Relaxed structures from a DFT study of Cu on Si's site in Si2N2O (Cmc21)

They can include metastable forms and reference structures, such as a clean host or a free molecule. Learned potentials proposed many of the starting structures, and made any amorphous part.

A periodic cell (CuN64O32Si63, charge -1, net moment 2 μB), relaxed in HSE06:
160
Lattice="-4.4433 -8.2584 -9.7141 4.4433 8.2584 -9.7141 13.33 2.7528 0" pbc="T T T"
N 1.944 -0.679 -17.757
N 6.41 2.078 -17.756
N 11.381 2.077 -17.76
O 8.901 1.137 -17.252
O 13.334 3.899 -17.222
Si 1.578 0.828 -16.989
Si 7.33 0.827 -17.004
Si 10.475 0.824 -17.002
Si 11.756 3.582 -16.99
N 2.489 -2.073 -15.327
N 1.997 0.683 -15.331
N 6.975 0.691 -15.326
N 10.86 0.671 -15.34
N 2.509 3.429 -15.324
N 11.366 3.428 -15.33
N 6.402 3.45 -15.332
O 0.015 -1.124 -14.854
O 4.492 1.607 -14.902
O 8.885 4.378 -14.911
O 8.895 -1.151 -14.811
Si 1.578 -0.812 -14.57
Si 7.326 -0.822 -14.569
Si 10.469 -0.823 -14.571
Si 2.934 1.925 -14.582
Si 6.046 1.937 -14.586
Si 11.771 1.932 -14.563
Si 7.336 4.695 -14.591
Si 10.453 4.681 -14.569
N 2.489 -3.434 -12.899
N 6.4 -3.432 -12.901
N 1.984 -0.677 -12.91
N 6.937 -0.673 -12.9
N 10.818 -0.701 -12.89
N 11.423 1.976 -12.907
N 2.713 2.06 -12.888
N 6.393 2.084 -12.906
N 6.995 4.835 -12.908
N 10.71 4.866 -12.922
N 15.297 7.561 -12.893
O 13.542 4.108 -12.725
O -0.004 -4.373 -12.379
O 4.452 -1.621 -12.381
O 8.884 1.143 -12.365
O 4.496 4.004 -12.363
O 8.871 6.759 -12.323
Si 1.636 0.877 -12.214
Si -1.579 -4.685 -12.14
Si 1.572 -4.679 -12.143
Si 2.874 -1.923 -12.149
Si 6.024 -1.925 -12.145
Si 7.313 0.835 -12.142
Si 10.462 0.824 -12.127
Si 2.939 3.592 -12.146
Si 6.052 3.604 -12.149
Cu 11.902 3.618 -12.105
Si 10.438 6.332 -12.135
Si 7.319 6.352 -12.139
N -1.953 -4.836 -10.467
N 1.951 -4.823 -10.472
N 6.922 -4.826 -10.476
N 2.49 -2.064 -10.479
N 6.395 -2.073 -10.474
N 1.932 0.694 -10.505
N 6.929 0.678 -10.473
N 10.829 0.66 -10.451
N 2.517 3.439 -10.48
N 6.404 3.428 -10.473
N 6.9 6.182 -10.477
N 10.833 6.187 -10.457
N 11.392 8.94 -10.467
N 15.283 8.937 -10.474
N 11.338 3.408 -10.333
O 4.438 -3.887 -9.952
O 4.434 7.132 -9.955
O 0.008 -6.65 -9.945
O -0.01 -1.167 -9.938
O 8.881 -1.16 -9.944
O 4.441 1.604 -9.941
O 8.866 4.405 -9.941
O 13.336 7.112 -9.945
Si -1.568 -6.339 -9.712
Si 1.584 -6.333 -9.713
Si 2.863 -3.569 -9.72
Si 6.013 -3.578 -9.715
Si 1.555 -0.813 -9.74
Si 7.311 -0.827 -9.716
Si 10.455 -0.839 -9.705
Si 2.861 1.922 -9.729
Si 6.015 1.925 -9.714
Si 11.74 1.915 -9.685
Si 7.299 4.687 -9.711
Si 10.449 4.672 -9.696
Si 6.007 7.434 -9.713
Si 11.757 7.421 -9.714
Si 14.911 7.425 -9.723
Si 16.191 10.188 -9.716
N 2.482 -3.422 -8.051
N 1.95 -0.665 -8.063
N 2.478 2.076 -8.055
N 15.294 7.578 -8.052
N -1.948 -6.191 -8.043
N 6.4 -3.431 -8.049
N 6.927 -0.675 -8.049
N 10.827 -0.699 -8.03
N 11.406 2.034 -7.99
N 6.402 2.074 -8.043
N 6.923 4.832 -8.039
N 10.808 4.827 -8.009
N 11.381 7.579 -8.037
O 0.002 -4.369 -7.53
O 4.44 -1.608 -7.54
O 8.888 1.133 -7.515
O 4.444 3.882 -7.522
O 13.318 3.905 -7.515
O 8.88 6.667 -7.513
Si -1.57 -4.686 -7.283
Si 1.577 -4.673 -7.289
Si 2.864 -1.911 -7.301
Si 6.014 -1.925 -7.29
Si 1.561 0.832 -7.295
Si 7.314 0.823 -7.282
Si 10.46 0.809 -7.265
Si 2.868 3.576 -7.291
Si 6.019 3.578 -7.283
Si 11.743 3.572 -7.285
Si 7.308 6.338 -7.281
Si 10.453 6.339 -7.275
N 2.486 -2.058 -5.627
N 6.4 -2.069 -5.632
N 1.948 0.683 -5.622
N 6.937 0.675 -5.611
N 10.83 0.667 -5.593
N 2.494 3.429 -5.617
N 6.398 3.429 -5.612
N 11.373 3.433 -5.605
N 10.834 6.199 -5.602
O -0.007 -1.141 -5.105
O 8.889 -1.146 -5.09
O 4.445 1.608 -5.092
O 8.886 4.368 -5.089
Si 1.565 -0.823 -4.865
Si 2.87 1.923 -4.86
Si 6.022 1.92 -4.854
Si 11.75 1.923 -4.858
Si 7.31 4.682 -4.857
Si 10.46 4.684 -4.857
Si 7.312 -0.841 -4.849
Si 10.462 -0.846 -4.845
N 1.931 -0.683 -3.191
N 6.931 -0.676 -3.181
N 2.493 2.065 -3.188
N 6.401 2.074 -3.183
N 11.382 2.067 -3.183
O 8.894 1.134 -2.671
O 13.327 3.901 -2.657
Si 1.571 0.824 -2.43
Si 7.317 0.821 -2.429
Si 10.466 0.814 -2.432
Si 11.754 3.577 -2.43
N 1.957 0.676 -0.76

A periodic cell (CuN64O32Si63, charge -2, net moment 1 μB), relaxed in HSE06:
160
Lattice="-4.4433 -8.2584 -9.7141 4.4433 8.2584 -9.7141 13.33 2.7528 0" pbc="T T T"
N 1.936 -0.68 -17.755
N 6.417 2.084 -17.755
N 11.377 2.079 -17.757
O 8.906 1.134 -17.255
O 13.329 3.899 -17.211
Si 1.573 0.827 -16.983
Si 7.336 0.829 -17.004
Si 10.481 0.821 -16.993
Si 11.748 3.58 -16.966
N 2.49 -2.072 -15.325
N 2.017 0.683 -15.334
N 6.982 0.697 -15.326
N 10.868 0.657 -15.341
N 2.511 3.427 -15.321
N 11.351 3.426 -15.316
N 6.402 3.459 -15.329
O 8.884 4.389 -14.958
O 0.023 -1.106 -14.911
O 4.505 1.613 -14.906
O 8.89 -1.158 -14.836
Si 1.571 -0.806 -14.573
Si 7.329 -0.819 -14.574
Si 10.465 -0.831 -14.568
Si 2.945 1.924 -14.579
Si 6.057 1.944 -14.585
Si 7.35 4.702 -14.596
Si 11.778 1.926 -14.531
Si 10.447 4.697 -14.542
N 2.486 -3.431 -12.899
N 6.402 -3.43 -12.905
N 10.775 -0.756 -12.884
N 1.991 -0.678 -12.916
N 6.944 -0.67 -12.903
N 11.495 1.902 -12.905
N 2.747 2.056 -12.884
N 6.412 2.089 -12.907
N 7.017 4.842 -12.908
N 10.653 4.92 -12.927
N 15.308 7.561 -12.892
O 13.572 4.123 -12.786
O -0.013 -4.379 -12.38
O 4.456 -1.624 -12.383
O 8.909 1.131 -12.367
O 4.512 4.012 -12.361
O 8.846 6.847 -12.271
Si 2.875 -1.918 -12.153
Si 1.628 0.885 -12.231
Si 6.071 3.61 -12.151
Si -1.591 -4.701 -12.143
Si 1.565 -4.674 -12.144
Si 6.029 -1.921 -12.149
Si 7.343 0.838 -12.146
Si 10.509 0.816 -12.149
Si 2.955 3.59 -12.147
Cu 11.942 3.625 -12.072
Si 10.41 6.346 -12.145
Si 7.318 6.365 -12.132
N -1.953 -4.848 -10.466
N 1.945 -4.816 -10.471
N 6.914 -4.826 -10.48
N 2.494 -2.058 -10.482
N 6.398 -2.072 -10.478
N 1.93 0.696 -10.514
N 6.938 0.679 -10.479
N 10.839 0.651 -10.453
N 2.523 3.441 -10.482
N 6.412 3.427 -10.474
N 6.878 6.174 -10.475
N 10.815 6.207 -10.453
N 15.284 8.938 -10.474
N 11.402 8.953 -10.464
N 11.346 3.414 -10.292
O 4.436 -3.884 -9.951
O 4.425 7.14 -9.954
O 0.011 -6.654 -9.935
O -0.007 -1.184 -9.919
O 8.884 -1.169 -9.94
O 4.444 1.604 -9.94
O 8.865 4.421 -9.932
O 13.335 7.117 -9.942
Si -1.568 -6.345 -9.71
Si 1.587 -6.329 -9.711
Si 2.86 -3.562 -9.721
Si 6.013 -3.576 -9.714
Si 1.549 -0.809 -9.745
Si 7.317 -0.826 -9.72
Si 10.461 -0.837 -9.711
Si 2.86 1.918 -9.736
Si 6.021 1.924 -9.719
Si 11.739 1.926 -9.691
Si 7.303 4.689 -9.709
Si 10.46 4.676 -9.703
Si 6 7.431 -9.709
Si 11.751 7.423 -9.717
Si 14.911 7.424 -9.724
Si 16.182 10.192 -9.71
N 2.477 -3.416 -8.053
N 6.404 -3.433 -8.053
N 1.955 -0.66 -8.067
N 6.923 -0.671 -8.058
N 2.476 2.075 -8.06
N 15.297 7.576 -8.056
N -1.95 -6.196 -8.042
N 10.825 -0.707 -8.029
N 11.412 2.022 -7.98
N 6.406 2.075 -8.046
N 6.92 4.834 -8.036
N 10.796 4.835 -8
N 11.379 7.585 -8.036
O 0.001 -4.375 -7.529
O 4.441 -1.608 -7.548
O 8.89 1.126 -7.517
O 4.444 3.875 -7.522
O 13.314 3.907 -7.51
O 8.873 6.681 -7.51
Si -1.573 -4.691 -7.282
Si 1.578 -4.67 -7.286
Si 2.866 -1.906 -7.303
Si 6.018 -1.927 -7.294
Si 1.557 0.833 -7.298
Si 7.315 0.821 -7.284
Si 10.464 0.804 -7.266
Si 2.866 3.573 -7.291
Si 6.019 3.577 -7.284
Si 11.734 3.572 -7.298
Si 7.304 6.34 -7.278
Si 10.447 6.344 -7.277
N 2.482 -2.053 -5.63
N 6.41 -2.064 -5.648
N 1.947 0.68 -5.625
N 6.942 0.678 -5.613
N 10.824 0.664 -5.59
N 2.492 3.418 -5.62
N 6.397 3.43 -5.613
N 11.369 3.436 -5.61
N 10.823 6.208 -5.599
O -0.015 -1.14 -5.118
O 8.889 -1.143 -5.078
O 4.45 1.605 -5.096
O 8.883 4.366 -5.084
Si 1.556 -0.825 -4.868
Si 2.873 1.915 -4.862
Si 6.026 1.919 -4.855
Si 11.743 1.925 -4.866
Si 7.307 4.685 -4.857
Si 10.459 4.688 -4.862
Si 7.306 -0.845 -4.844
Si 10.461 -0.85 -4.841
N 1.901 -0.694 -3.192
N 6.921 -0.654 -3.182
N 2.506 2.04 -3.187
N 6.406 2.084 -3.185
N 11.386 2.069 -3.187
O 8.9 1.139 -2.672
O 13.325 3.91 -2.649
Si 1.568 0.816 -2.43
Si 7.32 0.828 -2.43
Si 10.471 0.814 -2.433
Si 11.752 3.578 -2.432
N 1.958 0.669 -0.759

A periodic cell (CuN64O32Si63, charge -3), relaxed in HSE06:
160
Lattice="-4.4433 -8.2584 -9.7141 4.4433 8.2584 -9.7141 13.33 2.7528 0" pbc="T T T"
N 1.971 -0.676 -17.774
N 11.371 2.09 -17.757
N 6.369 2.05 -17.75
O 13.342 3.877 -17.252
O 8.877 1.144 -17.215
Si 1.586 0.824 -17.006
Si 7.3 0.821 -16.997
Si 10.458 0.84 -16.993
Si 11.767 3.591 -16.994
N 2.478 -2.072 -15.351
N 2.47 3.442 -15.352
N 1.951 0.678 -15.343
N 6.91 0.665 -15.326
N 10.839 0.7 -15.325
N 6.398 3.42 -15.318
N 11.404 3.44 -15.323
O 0.004 -1.144 -14.784
O 8.891 -1.124 -14.817
O 4.421 1.621 -14.84
O 8.909 4.296 -14.776
Si 7.313 -0.838 -14.571
Si 10.465 -0.805 -14.564
Si 2.845 1.941 -14.577
Si 5.99 1.921 -14.577
Si 7.337 4.656 -14.552
Si 10.471 4.668 -14.554
Si 1.588 -0.821 -14.543
Si 11.762 1.932 -14.549
N 6.406 -3.454 -12.912
N 2.472 -3.433 -12.942
N 2.003 -0.667 -12.906
N 6.945 -0.712 -12.897
N 10.817 -0.665 -12.887
N 6.339 2.046 -12.896
N 2.453 2.112 -12.937
N 11.312 2.071 -12.903
N 6.958 4.791 -12.875
N 10.853 4.822 -12.889
N 15.28 7.596 -12.902
O 4.463 -1.625 -12.599
O 8.823 1.15 -12.492
O 13.315 3.841 -12.51
O -0.001 -4.359 -12.364
O 4.442 3.909 -12.411
O 8.895 6.636 -12.364
Si 5.977 -1.948 -12.174
Si 7.278 0.807 -12.157
Si 7.314 6.323 -12.157
Si -1.573 -4.644 -12.121
Si 1.583 -4.647 -12.126
Si 2.907 -1.933 -12.12
Si 1.564 0.825 -12.109
Si 10.381 0.839 -12.136
Si 11.777 3.55 -12.132
Si 2.864 3.581 -12.138
Si 6.001 3.566 -12.143
Si 10.472 6.32 -12.137
N -1.987 -4.798 -10.461
N 1.969 -4.843 -10.466
N 7 -4.801 -10.471
N 2.804 -2.171 -10.515
N 6.295 -2.091 -10.481
N 6.923 0.66 -10.478
N 1.86 0.909 -10.518
N 6.396 3.42 -10.475
N 11.37 3.418 -10.475
N 6.93 6.183 -10.481
N 10.855 6.177 -10.467
N 11.362 8.926 -10.469
N 15.261 8.985 -10.467
N 10.538 0.715 -10.442
N 2.584 3.536 -10.447
O -0.238 -1.491 -10.275
O -0.016 -6.634 -9.96
O 8.884 4.376 -9.969
O 13.349 7.142 -9.951
O 8.807 -1.275 -9.913
O 4.434 1.634 -9.923
O 4.448 7.101 -9.935
O 4.494 -4.153 -9.814
Si 11.747 1.834 -9.781
Si -1.589 -6.31 -9.726
Si 1.567 -6.325 -9.717
Si 2.938 -3.584 -9.713
Si 6.001 -3.617 -9.699
Si 7.248 -0.863 -9.718
Si 10.364 -0.823 -9.717
Si 2.825 1.941 -9.721
Si 5.996 1.914 -9.715
Si 7.311 4.674 -9.729
Si 10.47 4.654 -9.725
Si 6.023 7.435 -9.726
Si 11.77 7.426 -9.715
Si 14.931 7.46 -9.712
Si 16.206 10.203 -9.713
Cu 1.563 -0.834 -9.644
N -1.96 -6.179 -8.054
N 10.805 -0.681 -8.053
N 11.389 2.069 -8.067
N 6.938 4.827 -8.057
N 2.534 -3.474 -8.016
N 6.437 -3.412 -8.039
N 6.894 -0.672 -8.042
N 2.492 2.083 -8.018
N 6.405 2.078 -8.05
N 10.813 4.808 -8.048
N 11.389 7.565 -8.042
N 15.288 7.601 -8.033
N 1.804 -0.728 -7.713
O -0.002 -4.377 -7.508
O 4.425 -1.641 -7.512
O 8.88 1.135 -7.501
O 4.447 3.916 -7.515
O 13.309 4.022 -7.456
O 8.893 6.651 -7.521
Si -1.581 -4.663 -7.303
Si 1.586 -4.673 -7.288
Si 2.818 -1.922 -7.272
Si 5.983 -1.927 -7.278
Si 1.547 0.814 -7.261
Si 7.304 0.825 -7.287
Si 10.472 0.842 -7.301
Si 2.868 3.574 -7.282
Si 6.016 3.581 -7.295
Si 11.775 3.569 -7.308
Si 7.316 6.333 -7.293
Si 10.467 6.313 -7.293
N 6.384 -2.077 -5.604
N 6.916 0.679 -5.613
N 10.844 0.68 -5.622
N 6.409 3.426 -5.633
N 11.369 3.41 -5.628
N 2.514 3.473 -5.595
N 10.856 6.168 -5.624
N 2.563 -2.096 -5.543
N 1.896 0.76 -5.531
O 0.014 -1.165 -5.058
O 8.876 -1.126 -5.089
O 4.437 1.635 -5.082
O 8.886 4.367 -5.122
Si 1.603 -0.817 -4.899
Si 7.299 -0.826 -4.854
Si 10.457 -0.82 -4.86
Si 6.011 1.938 -4.853
Si 11.775 1.918 -4.864
Si 7.308 4.686 -4.868
Si 10.463 4.659 -4.87
Si 2.86 1.958 -4.832
N 1.968 -0.683 -3.192
N 6.928 -0.675 -3.181
N 2.511 2.099 -3.153
N 6.389 2.083 -3.183
N 11.381 2.076 -3.188
O 8.877 1.147 -2.665
O 13.348 3.893 -2.692
Si 1.593 0.826 -2.449
Si 7.299 0.838 -2.425
Si 10.456 0.84 -2.43
Si 11.779 3.58 -2.436
N 1.946 0.686 -0.765

A periodic cell (CuN64O32Si63, charge -1, net moment 2 μB), relaxed in DD-r2SCAN (31.1% exact exchange):
160
Lattice="-4.4162 -8.2106 -9.6588 4.4162 8.2106 -9.6588 13.2486 2.7369 0" pbc="T T T"
N 1.925 -0.678 -17.652
N 6.364 2.062 -17.652
N 11.314 2.062 -17.656
O 8.845 1.131 -17.156
O 13.25 3.878 -17.125
Si 1.566 0.823 -16.891
Si 7.284 0.821 -16.905
Si 10.408 0.819 -16.902
Si 11.683 3.561 -16.891
N 2.477 -2.062 -15.237
N 1.978 0.679 -15.241
N 6.936 0.687 -15.236
N 10.786 0.668 -15.248
N 2.497 3.409 -15.234
N 6.355 3.43 -15.241
N 11.3 3.41 -15.239
O 0.014 -1.12 -14.772
O 4.463 1.594 -14.819
O 8.828 4.348 -14.828
O 8.839 -1.148 -14.729
Si 1.566 -0.81 -14.486
Si 7.28 -0.819 -14.485
Si 10.402 -0.82 -14.485
Si 2.915 1.911 -14.498
Si 6.006 1.924 -14.501
Si 11.698 1.92 -14.477
Si 7.289 4.666 -14.507
Si 10.384 4.65 -14.483
N 2.477 -3.418 -12.823
N 6.354 -3.415 -12.824
N 1.967 -0.677 -12.834
N 6.899 -0.673 -12.823
N 10.745 -0.698 -12.814
N 2.698 2.045 -12.813
N 11.353 1.97 -12.832
N 6.347 2.068 -12.829
N 6.956 4.803 -12.831
N 10.64 4.833 -12.844
N 15.197 7.514 -12.817
O 13.455 4.073 -12.644
O -0.006 -4.347 -12.311
O 4.423 -1.611 -12.312
O 8.828 1.137 -12.296
O 4.466 3.981 -12.295
O 8.814 6.721 -12.253
Si -1.572 -4.657 -12.07
Si 1.559 -4.653 -12.073
Si 2.856 -1.913 -12.078
Si 5.985 -1.914 -12.074
Si 7.268 0.829 -12.071
Si 10.398 0.823 -12.058
Si 1.626 0.87 -12.142
Si 2.92 3.57 -12.075
Si 6.013 3.582 -12.078
Si 7.272 6.315 -12.068
Si 10.369 6.295 -12.064
Cu 11.821 3.604 -12.033
N -1.938 -4.808 -10.405
N 1.932 -4.795 -10.409
N 6.882 -4.797 -10.413
N 2.477 -2.052 -10.416
N 6.349 -2.06 -10.411
N 1.916 0.691 -10.442
N 6.89 0.675 -10.41
N 10.756 0.657 -10.389
N 2.505 3.42 -10.417
N 6.358 3.408 -10.41
N 6.859 6.147 -10.414
N 10.761 6.15 -10.395
N 11.325 8.888 -10.404
N 15.182 8.886 -10.411
N 11.266 3.388 -10.275
O 0.006 -6.616 -9.89
O 4.408 -3.868 -9.897
O -0.013 -1.159 -9.886
O 8.825 -1.157 -9.889
O 4.412 1.591 -9.885
O 8.808 4.378 -9.885
O 4.404 7.087 -9.901
O 13.253 7.066 -9.889
Si -1.559 -6.305 -9.656
Si 1.571 -6.3 -9.656
Si 2.844 -3.551 -9.663
Si 5.973 -3.559 -9.658
Si 1.543 -0.81 -9.683
Si 7.265 -0.825 -9.658
Si 2.843 1.909 -9.672
Si 5.976 1.912 -9.657
Si 7.252 4.659 -9.654
Si 5.966 7.389 -9.656
Si 11.685 7.376 -9.656
Si 14.818 7.38 -9.665
Si 16.09 10.127 -9.658
Si 10.389 -0.836 -9.649
Si 11.666 1.903 -9.63
Si 10.38 4.644 -9.639
N -1.932 -6.159 -7.995
N 2.47 -3.405 -8.001
N 6.353 -3.414 -8
N 1.93 -0.665 -8.014
N 6.888 -0.675 -7.999
N 10.754 -0.698 -7.981
N 2.466 2.061 -8.006
N 6.356 2.058 -7.993
N 6.883 4.801 -7.989
N 10.734 4.795 -7.96
N 11.314 7.531 -7.988
N 15.193 7.532 -8.003
N 11.337 2.02 -7.944
O 0 -4.343 -7.489
O 4.411 -1.598 -7.498
O 8.832 1.127 -7.474
O 4.415 3.859 -7.481
O 13.233 3.883 -7.474
O 8.823 6.63 -7.472
Si 2.845 -1.901 -7.257
Si 1.548 0.827 -7.252
Si -1.562 -4.66 -7.24
Si 1.565 -4.647 -7.246
Si 5.974 -1.915 -7.246
Si 7.268 0.818 -7.239
Si 10.394 0.804 -7.223
Si 2.849 3.555 -7.247
Si 5.979 3.556 -7.239
Si 11.669 3.551 -7.241
Si 7.261 6.3 -7.238
Si 10.385 6.302 -7.232
N 6.352 -2.057 -5.595
N 2.473 -2.046 -5.592
N 1.928 0.68 -5.587
N 6.898 0.671 -5.575
N 10.756 0.664 -5.559
N 2.482 3.41 -5.581
N 6.351 3.409 -5.577
N 11.307 3.414 -5.57
N 10.76 6.163 -5.567
O -0.01 -1.138 -5.078
O 8.833 -1.144 -5.063
O 4.416 1.595 -5.065
O 8.829 4.339 -5.062
Si 1.552 -0.82 -4.835
Si 7.266 -0.839 -4.82
Si 10.395 -0.844 -4.817
Si 2.851 1.91 -4.831
Si 5.981 1.906 -4.825
Si 11.676 1.909 -4.829
Si 7.264 4.652 -4.828
Si 10.393 4.655 -4.828
N 1.911 -0.682 -3.17
N 6.891 -0.677 -3.16
N 2.48 2.05 -3.166
N 6.354 2.057 -3.162
N 11.315 2.052 -3.162
O 8.837 1.126 -2.658
O 13.243 3.879 -2.643
Si 1.558 0.819 -2.415
Si 7.271 0.814 -2.413
Si 10.399 0.808 -2.417
Si 11.68 3.555 -2.414
N 1.937 0.673 -0.752

A periodic cell (CuN64O32Si63, charge -2, net moment 1 μB), relaxed in DD-r2SCAN (31.1% exact exchange):
160
Lattice="-4.4162 -8.2106 -9.6588 4.4162 8.2106 -9.6588 13.2486 2.7369 0" pbc="T T T"
N 11.311 2.064 -17.653
N 1.916 -0.68 -17.649
N 6.372 2.068 -17.649
O 8.851 1.128 -17.16
O 13.245 3.878 -17.112
Si 1.56 0.822 -16.883
Si 7.291 0.823 -16.905
Si 10.415 0.814 -16.895
Si 11.675 3.558 -16.867
N 10.794 0.652 -15.25
N 2.478 -2.06 -15.234
N 1.999 0.679 -15.242
N 6.945 0.694 -15.235
N 2.5 3.407 -15.23
N 6.355 3.439 -15.238
N 11.283 3.405 -15.225
O 8.826 4.36 -14.876
O 8.834 -1.157 -14.752
O 0.02 -1.101 -14.829
O 4.478 1.599 -14.824
Si 1.558 -0.803 -14.488
Si 7.283 -0.817 -14.488
Si 10.398 -0.829 -14.482
Si 2.929 1.909 -14.493
Si 6.018 1.93 -14.5
Si 7.303 4.673 -14.511
Si 10.378 4.665 -14.459
Si 11.704 1.91 -14.447
N 10.574 4.889 -12.851
N 2.472 -3.414 -12.821
N 6.354 -3.413 -12.826
N 10.701 -0.755 -12.806
N 1.968 -0.676 -12.838
N 6.905 -0.67 -12.825
N 11.428 1.886 -12.831
N 2.739 2.04 -12.807
N 6.367 2.074 -12.829
N 6.979 4.811 -12.831
N 15.209 7.512 -12.814
O 13.491 4.109 -12.705
O -0.015 -4.354 -12.312
O 4.425 -1.612 -12.314
O 8.854 1.126 -12.298
O 4.484 3.992 -12.291
Si 1.619 0.882 -12.158
O 8.789 6.81 -12.2
Si -1.583 -4.674 -12.071
Si 1.551 -4.648 -12.072
Si 2.854 -1.906 -12.081
Si 5.988 -1.91 -12.077
Si 7.298 0.833 -12.074
Si 10.444 0.812 -12.078
Si 2.938 3.568 -12.075
Si 6.033 3.588 -12.079
Si 7.271 6.327 -12.06
Si 10.342 6.309 -12.071
Cu 11.865 3.62 -12.005
N -1.938 -4.82 -10.402
N 1.925 -4.788 -10.408
N 6.874 -4.798 -10.416
N 6.35 -2.059 -10.414
N 2.481 -2.046 -10.418
N 10.765 0.648 -10.389
N 1.912 0.692 -10.449
N 6.899 0.676 -10.415
N 2.512 3.421 -10.419
N 6.367 3.407 -10.41
N 6.839 6.139 -10.411
N 10.744 6.171 -10.388
N 11.336 8.901 -10.4
N 15.183 8.886 -10.411
N 11.283 3.398 -10.223
O 0.009 -6.62 -9.879
O 4.406 -3.865 -9.895
O -0.01 -1.18 -9.864
O 8.828 -1.167 -9.884
O 4.416 1.59 -9.883
O 8.81 4.392 -9.875
O 4.396 7.095 -9.899
O 13.252 7.071 -9.885
Si -1.559 -6.311 -9.652
Si 1.574 -6.295 -9.653
Si 5.973 -3.557 -9.656
Si 2.841 -3.544 -9.664
Si 1.536 -0.806 -9.688
Si 7.271 -0.824 -9.662
Si 10.394 -0.835 -9.653
Si 2.842 1.905 -9.677
Si 5.982 1.91 -9.661
Si 7.257 4.66 -9.65
Si 5.959 7.386 -9.651
Si 11.679 7.378 -9.658
Si 14.818 7.379 -9.667
Si 16.082 10.131 -9.653
Si 11.665 1.913 -9.633
Si 10.394 4.647 -9.643
N -1.935 -6.165 -7.992
N 2.464 -3.399 -8.003
N 6.357 -3.416 -8.003
N 1.935 -0.66 -8.017
N 6.884 -0.672 -8.007
N 10.751 -0.707 -7.978
N 2.464 2.059 -8.01
N 6.36 2.059 -7.995
N 6.881 4.802 -7.985
N 11.312 7.538 -7.986
N 15.197 7.529 -8.006
N 11.345 2.006 -7.93
N 10.721 4.804 -7.947
O -0.001 -4.35 -7.487
O 4.412 -1.599 -7.505
O 8.834 1.12 -7.474
O 4.415 3.852 -7.48
O 13.229 3.886 -7.467
O 8.816 6.645 -7.468
Si 2.846 -1.896 -7.259
Si 1.543 0.827 -7.254
Si 11.66 3.55 -7.253
Si -1.565 -4.665 -7.239
Si 1.566 -4.643 -7.242
Si 5.978 -1.917 -7.249
Si 7.27 0.815 -7.239
Si 10.397 0.797 -7.222
Si 2.847 3.551 -7.247
Si 5.98 3.555 -7.239
Si 7.258 6.303 -7.234
Si 10.379 6.308 -7.231
N 6.363 -2.052 -5.611
N 2.469 -2.041 -5.594
N 1.927 0.676 -5.588
N 6.903 0.674 -5.576
N 10.75 0.66 -5.554
N 2.48 3.398 -5.583
N 6.35 3.41 -5.576
N 11.302 3.417 -5.573
N 10.748 6.173 -5.562
O -0.017 -1.138 -5.09
O 8.833 -1.141 -5.051
O 4.42 1.591 -5.068
O 8.826 4.337 -5.055
Si 1.542 -0.822 -4.837
Si 7.261 -0.843 -4.814
Si 10.394 -0.849 -4.811
Si 2.854 1.901 -4.831
Si 5.986 1.905 -4.824
Si 11.669 1.911 -4.835
Si 7.26 4.656 -4.826
Si 10.391 4.658 -4.831
N 1.882 -0.693 -3.169
N 6.881 -0.656 -3.159
N 2.494 2.024 -3.164
N 6.359 2.068 -3.162
N 11.319 2.053 -3.164
O 8.843 1.13 -2.658
O 13.241 3.888 -2.634
Si 1.555 0.811 -2.413
Si 7.274 0.821 -2.413
Si 10.404 0.807 -2.417
Si 11.678 3.557 -2.415
N 1.939 0.665 -0.751
